Relaxed crystal structures

SrCrHO2 (Pmma), relaxed in r2SCAN:
{"group": "Pmma", "cell": {"a": 5.373, "b": 3.904, "c": 5.315}, "sites": [["Sr", "2e", 0.25, 0, 0.2253], ["Cr", "2f", 0.25, 0.5, 0.7433], ["O", "2b", 0, 0.5, 0], ["O", "2e", 0.25, 0, 0.7149], ["H", "2d", 0, 0.5, 0.5]]}

BaCrHO2 (Ama2), relaxed in r2SCAN:
{"group": "Ama2", "cell": {"a": 9.174, "b": 9.834, "c": 5.686}, "sites": [["Ba", "4a", 0, 0, 0.0128], ["Ba", "4b", 0.25, 0.3303, 0], ["Cr", "8c", 0.1116, 0.1634, 0.4918], ["O", "4a", 0, 0, 0.5168], ["O", "8c", -0.0073, 0.2509, 0.2562], ["O", "4b", 0.25, 0.0857, 0.2589], ["H", "4b", 0.25, 0.3024, 0.4937], ["H", "4b", 0.25, 0.0979, 0.7]]}

BaCrHO2 (Cm), relaxed in r2SCAN:
{"group": "Cm", "cell": {"a": 9.849, "b": 5.73, "c": 7.695, "beta": 115.44}, "sites": [["Ba", "2a", 0.5, 0, 0.5], ["Ba", "2a", 0.7237, 0, 0.1481], ["Ba", "2a", 0.2806, 0, 0.8117], ["Cr", "2a", 0.0195, 0, -0.0142], ["Cr", "2a", 0.1267, 0, 0.3409], ["Cr", "2a", 0.8896, 0, 0.6275], ["O", "2a", -0.0107, 0, 0.4607], ["O", "4b", 0.2433, 0.2554, 0.489], ["O", "2a", 0.2288, 0, 0.1647], ["H", "4b", 0.9934, 0.2045, 0.1479], ["H", "2a", 0.821, 0, 0.8275], ["O", "4b", 0.0319, 0.2306, 0.8131]]}

BaCrHO2 (Ama2), relaxed in r2SCAN:
{"group": "Ama2", "cell": {"a": 9.278, "b": 9.712, "c": 5.738}, "sites": [["Ba", "4a", 0, 0, 0.0128], ["Ba", "4b", 0.25, 0.327, -0.0045], ["Cr", "8c", 0.1153, 0.1735, 0.4903], ["H", "4a", 0, 0, 0.508], ["O", "8c", -0.0073, 0.252, 0.2552], ["O", "4b", 0.25, 0.0868, 0.267], ["O", "4b", 0.25, 0.3227, 0.4877], ["H", "4b", 0.25, 0.0965, 0.6933]]}

SrCrHO2 (Ama2), relaxed in r2SCAN:
{"group": "Ama2", "cell": {"a": 8.929, "b": 9.488, "c": 5.526}, "sites": [["Sr", "4a", 0, 0, 0.013], ["Sr", "4b", 0.25, 0.3308, -0.0095], ["Cr", "8c", 0.1139, 0.1634, 0.4873], ["O", "4a", 0, 0, 0.5478], ["O", "8c", -0.0164, 0.2368, 0.246], ["O", "4b", 0.25, 0.0716, 0.2432], ["H", "4b", 0.25, 0.3095, 0.458], ["H", "4b", 0.25, 0.1009, 0.7052]]}

BaCrHO2 (Amm2), relaxed in r2SCAN:
{"group": "Amm2", "cell": {"a": 9.206, "b": 5.713, "c": 9.829}, "sites": [["Ba", "4c", 0.2748, 0, 0], ["Ba", "2a", 0, 0, 0.3336], ["Ba", "2b", 0.5, 0, 0.6746], ["Cr", "4c", 0.1377, 0, 0.6705], ["Cr", "4c", 0.3608, 0, 0.344], ["O", "4c", 0.236, 0, 0.5016], ["O", "8f", 0.2456, 0.2493, 0.2504], ["O", "4e", 0.5, 0.2284, 0.4205], ["H", "2b", 0.5, 0, 0.2052], ["H", "2a", 0, 0, 0.8106], ["H", "4d", 0, 0.2063, 0.6031]]}

Ca2Cr2O5 (Ima2), relaxed in r2SCAN:
{"group": "Ima2", "cell": {"a": 14.929, "b": 5.511, "c": 5.332}, "sites": [["Ca", "8c", 0.1041, 0.0213, 0.492], ["Cr", "4a", 0, 0, -0.0034], ["Cr", "4b", 0.25, 0.9325, 0.9422], ["O", "8c", 0.9875, 0.2517, 0.2452], ["O", "8c", 0.1358, 0.0561, 0.0059], ["O", "4b", 0.25, 0.8805, 0.5892]]}
